Relaxed structures: P63/mmc AgCoO2(0001) on R-3c Ga2O3(0001)

6 cells of AgCoO2(0001) on 2 of Ga2O3(0001), with [1-100] along [1-210]; the film is strained by +0.9% and +0.9% in the plane and −0.1% along its normal. The learned potential PET-MAD placed the film on the substrate, for up to three pairs of terminations. DFT then relaxed up to 6 Å on each side of the interface, with the rest of the substrate held and the rest of the film rigid, and the same atoms of each slab alone.

The interface (24 Ag, 24 Co, 32 Ga and 96 O atoms), relaxed in r2SCAN+rVV10:
176
Lattice="4.9855 0 0 0 8.6351 0 0 0 56" pbc="T T F"
Ga 0 2.878 7.155
Ga 2.492 7.196 7.155
O 1.554 0.06 7.29
O 4.154 1.317 7.29
O 1.766 2.94 7.289
O 4.047 4.377 7.29
O 1.662 5.634 7.29
O 4.259 7.258 7.289
Ga 2.492 1.438 8.178
Ga 4.984 5.756 8.178
Ga 4.985 0 8.532
Ga 2.492 4.318 8.532
O 3.268 0.106 9.528
O 0.952 1.434 9.53
O 3.258 2.776 9.528
O 0.775 4.424 9.528
O 3.445 5.751 9.53
O 0.765 7.094 9.528
Ga 4.985 2.879 10.385
Ga 2.492 7.196 10.385
Ga 2.493 1.44 10.948
Ga 0 5.757 10.948
O 4.229 1.568 11.779
O 1.513 2.878 11.779
O 4.229 4.188 11.779
O 1.736 5.886 11.779
O 4.005 7.196 11.779
O 1.736 8.506 11.779
Ga 0 0 12.603
Ga 2.493 4.318 12.603
Ga 0 2.878 13.192
Ga 2.493 7.196 13.192
O 3.473 0 14.016
O 0.756 1.31 14.016
O 3.249 3.008 14.016
O 0.98 4.318 14.016
O 3.249 5.628 14.016
O 0.756 7.325 14.016
Ga 2.493 1.439 14.84
Ga 0 5.757 14.84
Ga 0 0 15.429
Ga 2.493 4.318 15.429
O 1.736 0.129 16.253
O 4.005 1.439 16.253
O 1.736 2.749 16.253
O 4.229 4.447 16.253
O 1.513 5.757 16.253
O 4.229 7.067 16.253
Ga 0 2.878 17.077
Ga 2.493 7.196 17.077
Ga 2.493 1.439 17.666
Ga 0 5.757 17.666
O 0.758 1.567 18.482
O 3.479 2.88 18.475
O 0.764 4.192 18.483
O 3.242 5.889 18.486
O 0.976 7.202 18.487
O 3.252 8.498 18.482
Ga 0 0.008 19.288
Ga 2.497 4.311 19.297
Ga 0.004 2.881 19.904
Ga 2.493 7.2 19.887
O 1.543 0.011 20.743
O 4.198 1.318 20.7
O 1.748 2.987 20.703
O 4.016 4.335 20.706
O 1.71 5.667 20.747
O 4.23 7.292 20.746
Ga 2.499 1.466 21.725
Ga 4.973 5.732 21.68
Ga 4.977 0.034 22.028
Ga 2.493 4.303 22.067
O 0.915 1.414 22.915
O 0.809 4.427 22.916
O 3.336 0.137 22.983
O 3.222 2.823 22.958
O 3.434 5.691 22.978
O 0.738 7.164 23.004
Ga 2.533 7.206 23.233
Ga 4.938 2.887 23.52
Ag 4.954 7.139 25.025
Ag 1.008 1.352 25.278
Ag 0.992 4.387 25.295
O 1.927 0.013 26.939
O 1.925 5.737 26.942
O 4.487 1.45 26.994
O 1.914 2.879 26.976
O 4.479 4.301 27.002
O 4.447 7.193 26.997
Co 0.292 0.003 27.934
Co 2.784 1.434 27.894
Co 2.781 4.317 27.899
Co 0.29 5.75 27.938
Co 2.759 7.194 27.883
Co 0.288 2.875 27.954
O 1.139 1.426 28.874
O 3.602 2.874 28.866
O 1.135 4.325 28.877
O 3.594 5.758 28.855
O 1.127 7.194 28.861
O 3.596 8.63 28.852
Ag 3.613 0 30.965
Ag 1.12 1.439 30.965
Ag 3.613 2.878 30.965
Ag 1.12 4.318 30.965
Ag 3.613 5.757 30.965
Ag 1.12 7.196 30.965
O 3.613 0.001 33.071
O 1.12 1.44 33.071
O 3.613 2.879 33.071
O 1.12 4.318 33.071
O 3.613 5.758 33.071
O 1.12 7.197 33.071
Co 0.289 0.002 34.024
Co 2.782 1.441 34.024
Co 0.289 2.88 34.024
Co 2.782 4.319 34.024
Co 0.289 5.758 34.024
Co 2.782 7.197 34.024
O 1.951 0.002 34.978
O 4.444 1.441 34.978
O 1.951 2.88 34.978
O 4.444 4.319 34.978
O 1.951 5.758 34.978
O 4.444 7.198 34.978
Ag 1.954 0.005 37.083
Ag 4.447 1.444 37.083
Ag 1.954 2.883 37.083
Ag 4.447 4.322 37.083
Ag 1.954 5.761 37.083
Ag 4.446 7.201 37.083
O 1.954 0.003 39.188
O 4.447 1.442 39.188
O 1.954 2.882 39.188
O 4.447 4.321 39.188
O 1.954 5.76 39.188
O 4.447 7.199 39.188
Co 0.291 0.002 40.142
Co 2.784 1.441 40.142
Co 0.291 2.881 40.142
Co 2.784 4.32 40.142
Co 0.291 5.759 40.142
Co 2.784 7.198 40.142
O 3.614 0.002 41.095
O 1.122 1.441 41.095
O 3.614 2.88 41.095
O 1.122 4.319 41.095
O 3.614 5.758 41.095
O 1.122 7.197 41.095
Ag 3.613 0 43.201
Ag 1.12 1.439 43.201
Ag 3.613 2.878 43.201
Ag 1.12 4.318 43.201
Ag 3.613 5.757 43.201
Ag 1.12 7.196 43.201
O 3.626 0 45.292
O 1.101 1.439 45.31
O 3.626 2.878 45.292
O 1.101 4.317 45.31
O 3.626 5.757 45.292
O 1.101 7.195 45.31
Co 2.775 1.44 46.209
Co 2.775 4.318 46.209
Co 2.775 7.197 46.209
Co 0.289 0 46.262
Co 0.289 2.878 46.262
Co 0.289 5.757 46.262
O 1.979 0.002 47.156
O 4.41 1.439 47.197
O 1.979 2.88 47.156
O 4.41 4.318 47.197
O 1.979 5.758 47.156
O 4.41 7.196 47.197
Ag 3.466 0.011 48.866
Ag 3.466 2.889 48.866
Ag 3.466 5.768 48.866

The strained slab of P63/mmc AgCoO2(0001) alone (24 Ag, 24 Co and 48 O atoms), relaxed in r2SCAN+rVV10:
96
Lattice="4.9855 0 0 0 8.6351 0 0 0 38.4" pbc="T T F"
Ag 0.983 1.449 7.368
Ag 0.983 4.327 7.368
Ag 0.983 7.205 7.368
O 1.924 0.005 9.077
O 4.47 1.445 9.103
O 1.924 2.884 9.077
O 4.47 4.323 9.103
O 1.924 5.762 9.077
O 4.47 7.202 9.103
Co 2.785 1.445 10.011
Co 2.785 4.323 10.011
Co 2.785 7.201 10.011
Co 0.285 0.006 10.053
Co 0.285 2.884 10.053
Co 0.285 5.763 10.053
O 3.602 0.005 10.974
O 1.132 1.445 10.989
O 3.602 2.884 10.975
O 1.132 4.323 10.989
O 3.602 5.762 10.974
O 1.132 7.202 10.989
Ag 3.615 0.005 13.083
Ag 1.122 1.444 13.083
Ag 3.615 2.884 13.083
Ag 1.122 4.323 13.083
Ag 3.615 5.762 13.083
Ag 1.122 7.201 13.083
O 3.615 0.006 15.189
O 1.122 1.445 15.189
O 3.615 2.884 15.189
O 1.122 4.323 15.189
O 3.615 5.763 15.189
O 1.122 7.202 15.189
Co 0.292 0.007 16.142
Co 2.784 1.446 16.142
Co 0.292 2.885 16.142
Co 2.784 4.324 16.142
Co 0.292 5.763 16.142
Co 2.784 7.203 16.142
O 1.953 0.007 17.096
O 4.446 1.446 17.096
O 1.953 2.885 17.096
O 4.446 4.325 17.096
O 1.953 5.764 17.096
O 4.446 7.203 17.096
Ag 1.956 0.01 19.201
Ag 4.449 1.449 19.201
Ag 1.956 2.888 19.201
Ag 4.449 4.327 19.201
Ag 1.956 5.767 19.201
Ag 4.449 7.206 19.201
O 1.956 0.009 21.306
O 4.449 1.448 21.306
O 1.956 2.887 21.306
O 4.449 4.326 21.306
O 1.956 5.765 21.306
O 4.449 7.205 21.306
Co 0.293 0.007 22.26
Co 2.786 1.447 22.26
Co 0.293 2.886 22.26
Co 2.786 4.325 22.26
Co 0.293 5.764 22.26
Co 2.786 7.203 22.26
O 3.616 0.007 23.213
O 1.124 1.446 23.213
O 3.616 2.885 23.213
O 1.124 4.324 23.213
O 3.616 5.763 23.213
O 1.124 7.203 23.213
Ag 3.615 0.005 25.319
Ag 1.122 1.444 25.319
Ag 3.615 2.884 25.319
Ag 1.122 4.323 25.319
Ag 3.615 5.762 25.319
Ag 1.122 7.201 25.319
O 3.628 0.005 27.41
O 1.103 1.444 27.428
O 3.628 2.883 27.41
O 1.103 4.322 27.428
O 3.628 5.762 27.41
O 1.103 7.2 27.428
Co 2.777 1.445 28.326
Co 2.777 4.324 28.326
Co 2.777 7.202 28.326
Co 0.291 0.005 28.38
Co 0.291 2.884 28.38
Co 0.291 5.762 28.38
O 1.981 0.007 29.273
O 4.412 1.444 29.315
O 1.981 2.885 29.273
O 4.412 4.323 29.315
O 1.981 5.764 29.273
O 4.412 7.201 29.315
Ag 3.468 0.016 30.983
Ag 3.468 2.895 30.983
Ag 3.468 5.773 30.983
